Relaxed structures from a DFT study of the etch step (*CH2)(*O)2SiF + HF(g) + NH3(g) → (*CH2)(*O)SiF2 + *OH + NH3(g) (HF breaking the Si-O back bond, with NH3 as the proton's relay; CH2 in place of one of the site's O neighbours) on α-cristobalite SiO2(101) with 4.9 single silanols per nm²

They can include metastable forms, forms that only their symmetry keeps from distorting, and reference structures, such as a clean host or a free molecule. Many lattices were held, and may come from another functional. Learned potentials proposed many of the starting structures, and made any amorphous part.

A slab (1 C, 2 F, 21 H, 1 N, 62 O and 32 Si atoms), relaxed in r2SCAN+rVV10 with the first 40 atoms held:
119
Lattice="12.8567 0 0 -2.0524 12.6918 0 0 0 25" pbc="T T F"
H 7.08 2.814 6
H 3.353 5.987 6
H -0.375 9.16 6
H 8.755 12.333 6
H 1.73 0.184 6.474
H 10.859 3.357 6.474
H 7.132 6.53 6.474
H 3.405 9.703 6.474
O 5.86 1.102 7.332
O 2.133 4.275 7.332
O 11.262 7.448 7.332
O 7.535 10.621 7.332
Si 6.589 2.542 7.355
Si 2.862 5.715 7.355
Si -0.866 8.888 7.355
Si 8.264 12.061 7.355
Si 2.254 0.295 7.843
O 9.267 0.518 7.774
Si 11.383 3.467 7.843
O 5.539 3.691 7.774
Si 7.656 6.64 7.843
O 1.812 6.864 7.774
Si 3.929 9.813 7.843
O 10.941 10.037 7.774
O 0 2.816 7.898
O 9.129 5.989 7.898
O 5.402 9.162 7.898
O 1.675 12.335 7.898
Si 5.232 0.017 8.345
O 2.383 1.84 8.29
Si 1.505 3.19 8.345
O 11.512 5.013 8.29
Si 10.634 6.363 8.345
O 7.785 8.186 8.29
Si 6.907 9.536 8.345
O 4.058 11.358 8.29
O 7.806 2.577 8.414
O 4.078 5.75 8.414
O 0.351 8.923 8.414
O 9.481 12.096 8.414
Si 5.379 4.895 8.845
Si 1.649 8.066 8.85
Si 10.78 11.238 8.85
Si 9.103 1.712 8.861
O 10.405 2.672 8.865
O 6.682 5.849 8.867
O 2.956 9.018 8.867
O -0.773 12.193 8.866
O 5.229 0.647 9.832
O 1.571 3.87 9.805
O 10.646 7.01 9.825
O 6.94 10.172 9.826
O 5.195 4.317 10.344
O 1.439 7.488 10.344
O 10.578 10.658 10.343
O 8.905 1.123 10.361
O 0.174 2.177 11.188
Si 4.567 0.406 11.283
Si 0.918 3.611 11.251
O 9.172 5.452 11.33
Si 10.016 6.834 11.296
O 5.512 8.516 11.279
Si 6.293 9.936 11.278
O 1.744 11.674 11.284
O 3.583 1.635 11.637
O -0.126 4.795 11.587
O 9.041 8.071 11.636
O 5.258 11.134 11.6
Si 9.481 1.38 11.866
Si 5.707 4.513 11.862
Si 1.962 7.677 11.864
Si -1.742 10.876 11.856
O 10.972 0.758 12.006
O 3.439 7.039 12.028
O -0.304 10.174 12.049
O 9.63 2.984 12.096
O 7.173 3.867 12.088
O -1.546 12.445 12.19
Si 12.513 1.12 12.304
Si 8.714 4.285 12.345
O 5.833 6.073 12.275
O 2.103 9.238 12.262
O 5.742 0.398 12.396
O 2.066 3.635 12.389
O 11.207 6.805 12.387
Si 4.968 7.434 12.358
O 7.445 9.991 12.407
Si 1.218 10.594 12.382
Si -0.349 5.912 12.743
Si 3.376 2.769 12.785
O 4.673 3.751 12.843
O 0.94 6.888 12.841
Si 8.799 9.181 12.798
Si 4.981 12.208 12.782
O 10.05 10.197 12.863
C 8.448 0.594 13.194
H 9.148 0.022 13.815
H 8.04 1.385 13.837
O -0.16 1.787 13.783
O 8.821 4.758 13.905
O 5.201 8.003 13.869
O 1.287 11.209 13.877
H 4.817 8.858 14.094
F 4.558 11.314 14.051
H 0.715 1.679 14.185
O 3.073 2.14 14.238
H 9.697 5.016 14.223
O -0.703 5.175 14.151
H 2.13 11.505 14.236
H -0.362 4.281 14.271
O 8.62 8.516 14.261
H 7.743 8.163 14.451
H 3.851 1.752 14.701
H 7.207 3.9 15.018
H 5.615 4.272 15.076
F 5.401 1.407 15.245
H 5.85 2.363 15.344
N 6.327 3.672 15.483
H 6.426 3.924 16.461

A slab (1 C, 2 F, 18 H, 62 O and 32 Si atoms), relaxed in r2SCAN+rVV10 with the first 40 atoms held:
115
Lattice="12.8567 0 0 -2.0524 12.6918 0 0 0 25" pbc="T T F"
H 7.08 2.814 6
H 3.353 5.987 6
H -0.375 9.16 6
H 8.755 12.333 6
H 1.73 0.184 6.474
H 10.859 3.357 6.474
H 7.132 6.53 6.474
H 3.405 9.703 6.474
O 5.86 1.102 7.332
O 2.133 4.275 7.332
O 11.262 7.448 7.332
O 7.535 10.621 7.332
Si 6.589 2.542 7.355
Si 2.862 5.715 7.355
Si -0.866 8.888 7.355
Si 8.264 12.061 7.355
Si 2.254 0.295 7.843
O 9.267 0.518 7.774
Si 11.383 3.467 7.843
O 5.539 3.691 7.774
Si 7.656 6.64 7.843
O 1.812 6.864 7.774
Si 3.929 9.813 7.843
O 10.941 10.037 7.774
O 0 2.816 7.898
O 9.129 5.989 7.898
O 5.402 9.162 7.898
O 1.675 12.335 7.898
Si 5.232 0.017 8.345
O 2.383 1.84 8.29
Si 1.505 3.19 8.345
O 11.512 5.013 8.29
Si 10.634 6.363 8.345
O 7.785 8.186 8.29
Si 6.907 9.536 8.345
O 4.058 11.358 8.29
O 7.806 2.577 8.414
O 4.078 5.75 8.414
O 0.351 8.923 8.414
O 9.481 12.096 8.414
Si 10.779 11.238 8.847
Si 9.099 1.711 8.865
O 10.406 2.663 8.87
Si 5.379 4.895 8.851
O 6.679 5.852 8.863
Si 1.649 8.066 8.852
O 2.954 9.022 8.865
O -0.771 12.19 8.864
O 5.264 0.624 9.844
O 1.565 3.888 9.797
O 10.636 7.033 9.814
O 6.988 10.146 9.827
O 5.202 4.322 10.349
O 10.564 10.666 10.337
O 8.859 1.097 10.361
O 1.438 7.507 10.352
H 5.447 11.978 10.764
O 0.162 2.208 11.174
Si 0.891 3.648 11.237
Si 4.577 0.484 11.299
O 9.133 5.474 11.274
Si 9.972 6.857 11.274
O 5.407 8.63 11.339
Si 6.27 9.995 11.262
O 5.279 11.278 11.41
O 1.763 11.753 11.376
O 3.55 1.711 11.546
O -0.157 4.831 11.559
O 9 8.1 11.616
Si 11.087 10.905 11.849
Si 9.444 1.409 11.868
Si 5.691 4.564 11.876
Si 1.928 7.7 11.883
O 10.948 0.807 11.964
O -0.319 10.222 12.034
O 9.575 3.011 12.054
O 7.151 3.929 12.127
O 3.399 7.071 12.078
O 5.801 6.14 12.222
O -1.581 12.476 12.18
Si 12.483 1.156 12.284
Si 8.699 4.339 12.348
O 2.05 9.262 12.297
O 5.729 0.635 12.413
O 2.029 3.684 12.387
O 11.159 6.828 12.373
Si 4.93 7.486 12.39
O 7.4 10.018 12.416
Si 1.201 10.635 12.402
Si 3.353 2.819 12.725
Si -0.399 5.937 12.725
O 4.635 3.797 12.83
O 0.885 6.918 12.842
Si 8.762 9.204 12.788
O 10.017 10.225 12.847
C 8.551 0.592 13.271
H 6.984 12.301 13.348
Si 6.775 0.255 13.565
O -0.2 1.822 13.764
O 8.904 4.857 13.866
O 5.187 8.011 13.908
O 1.346 11.308 13.875
H 8.908 1.155 14.148
O -0.76 5.191 14.126
H 4.894 8.901 14.131
F 4.521 11.441 14.052
H 0.684 1.745 14.151
O 3.018 2.116 14.152
H 9.804 5.058 14.159
H -0.405 4.305 14.264
O 8.631 8.546 14.255
H 7.829 8.048 14.448
H 3.706 1.59 14.572
H 1.242 10.746 14.646
F 6.285 1.108 14.821

A slab (1 C, 2 F, 18 H, 62 O and 32 Si atoms), relaxed in r2SCAN+rVV10 with the first 40 atoms held:
115
Lattice="12.8567 0 0 -2.0524 12.6918 0 0 0 25" pbc="T T F"
H 7.08 2.814 6
H 3.353 5.987 6
H -0.375 9.16 6
H 8.755 12.333 6
H 1.73 0.184 6.474
H 10.859 3.357 6.474
H 7.132 6.53 6.474
H 3.405 9.703 6.474
O 5.86 1.102 7.332
O 2.133 4.275 7.332
O 11.262 7.448 7.332
O 7.535 10.621 7.332
Si 6.589 2.542 7.355
Si 2.862 5.715 7.355
Si -0.866 8.888 7.355
Si 8.264 12.061 7.355
Si 2.254 0.295 7.843
O 9.267 0.518 7.774
Si 11.383 3.467 7.843
O 5.539 3.691 7.774
Si 7.656 6.64 7.843
O 1.812 6.864 7.774
Si 3.929 9.813 7.843
O 10.941 10.037 7.774
O 0 2.816 7.898
O 9.129 5.989 7.898
O 5.402 9.162 7.898
O 1.675 12.335 7.898
Si 5.232 0.017 8.345
O 2.383 1.84 8.29
Si 1.505 3.19 8.345
O 11.512 5.013 8.29
Si 10.634 6.363 8.345
O 7.785 8.186 8.29
Si 6.907 9.536 8.345
O 4.058 11.358 8.29
O 7.806 2.577 8.414
O 4.078 5.75 8.414
O 0.351 8.923 8.414
O 9.481 12.096 8.414
Si 5.382 4.893 8.845
Si 10.778 11.239 8.848
Si 9.095 1.708 8.865
O 10.406 2.661 8.867
O 6.679 5.855 8.865
Si 1.653 8.067 8.854
O 2.955 9.024 8.866
O -0.771 12.191 8.869
O 5.288 0.686 9.806
O 1.557 3.806 9.838
O 10.692 7.008 9.821
O 6.844 10.214 9.815
O 5.214 4.293 10.332
O 10.563 10.671 10.343
O 8.853 1.107 10.356
O 1.482 7.508 10.36
Si 4.578 0.49 11.226
O 9.275 5.344 11.246
O 0.112 2.17 11.289
Si 0.912 3.576 11.295
Si 10.07 6.75 11.284
O 5.636 8.449 11.324
Si 6.374 9.887 11.317
O 1.91 11.689 11.275
O 3.431 1.616 11.466
O -0.082 4.8 11.619
O 9.057 7.942 11.648
Si -1.701 10.849 11.838
O 10.91 0.618 11.929
Si 9.446 1.327 11.855
Si 5.746 4.45 11.851
Si 2.022 7.695 11.878
O -0.212 10.243 11.912
O 5.352 10.999 11.947
O 7.227 3.83 12.042
O 9.677 2.916 12.104
O 3.498 7.067 12.055
O 5.74 0.761 12.336
Si 12.413 1.058 12.317
Si 8.77 4.239 12.32
O 5.845 5.996 12.288
O 2.153 9.258 12.289
O 7.659 9.975 12.279
Si 1.292 10.625 12.333
O -1.593 12.41 12.264
O 11.247 6.774 12.391
Si 5.045 7.388 12.402
O 2.054 3.581 12.452
Si 3.387 2.696 12.691
O 4.69 3.644 12.773
Si -0.291 5.925 12.767
O 0.991 6.91 12.847
Si 8.909 9.088 12.785
O 10.21 10.043 12.864
H 5.405 0.96 13.22
C 8.432 0.706 13.288
Si 5.517 11.783 13.358
H 7.696 1.493 13.48
O 12.525 1.745 13.797
O 8.896 4.798 13.836
O 1.281 11.296 13.818
O 5.311 7.912 13.917
H 9.137 0.738 14.131
O 3.406 1.88 14.1
H 5.305 8.848 14.14
H 2.864 1.084 14.155
H 9.78 4.998 14.17
O -0.625 5.223 14.194
F 4.116 11.775 14.151
O 8.694 8.48 14.263
H 2.133 11.327 14.269
H -0.16 4.407 14.406
H 7.919 7.929 14.413
F 6.295 10.816 14.374
H 12.398 1.174 14.559
